Relaxed structures: Nb(110) on SrF2(110) (fluorite structure)

The metal film is strained to fit the substrate, and the learned potential PET-MAD placed it. DFT then relaxed the substrate's upper half and the film's two nearest planes, with the rest of the film rigid.

The substrate's slab alone (20 F and 10 Sr atoms), relaxed in r2SCAN+rVV10:
30
Lattice="0 5.7633 0 -8.1506 0 0 0 0 29.0133" pbc="T T F"
F -6.112 1.361 5.502
F -2.037 1.361 5.502
F -6.113 4.409 5.5
F -2.037 4.409 5.5
Sr -4.076 0.003 5.627
Sr -0.001 0.003 5.627
F -4.076 1.444 7.546
F -0.001 1.444 7.546
Sr -6.116 2.885 7.473
Sr -2.04 2.885 7.473
F -4.076 4.322 7.543
F -0.001 4.322 7.543
Sr -4.075 0 9.581
Sr 0 0 9.581
F -6.113 1.441 9.581
F -2.038 1.441 9.581
F -6.113 4.322 9.581
F -2.038 4.322 9.581
F -4.074 1.444 11.617
F 0.001 1.444 11.617
F -4.075 4.322 11.615
F 0 4.322 11.615
Sr -6.113 2.882 11.688
Sr -2.038 2.882 11.688
Sr -4.077 5.761 13.537
Sr -0.002 5.761 13.537
F -6.112 1.353 13.654
F -2.037 1.353 13.654
F -6.113 4.403 13.659
F -2.037 4.403 13.659

The strained film alone (24 Nb atoms), relaxed in r2SCAN+rVV10:
24
Lattice="0 5.7633 0 -8.1506 0 0 0 0 29.0133" pbc="T T F"
Nb -5.773 0.167 15.885
Nb -3.056 1.128 15.885
Nb -0.339 2.088 15.885
Nb -5.773 3.049 15.885
Nb -3.056 4.009 15.885
Nb -0.339 4.97 15.885
Nb -1.697 0.169 18.066
Nb -7.131 1.13 18.066
Nb -4.414 2.091 18.066
Nb -1.697 3.051 18.066
Nb -7.131 4.012 18.066
Nb -4.414 4.972 18.066
Nb -5.772 0.172 20.365
Nb -3.055 1.133 20.365
Nb -0.338 2.093 20.365
Nb -5.772 3.054 20.365
Nb -3.055 4.014 20.365
Nb -0.338 4.975 20.365
Nb -1.696 0.172 22.695
Nb -7.13 1.133 22.695
Nb -4.413 2.093 22.695
Nb -1.696 3.054 22.695
Nb -7.13 4.014 22.695
Nb -4.413 4.975 22.695
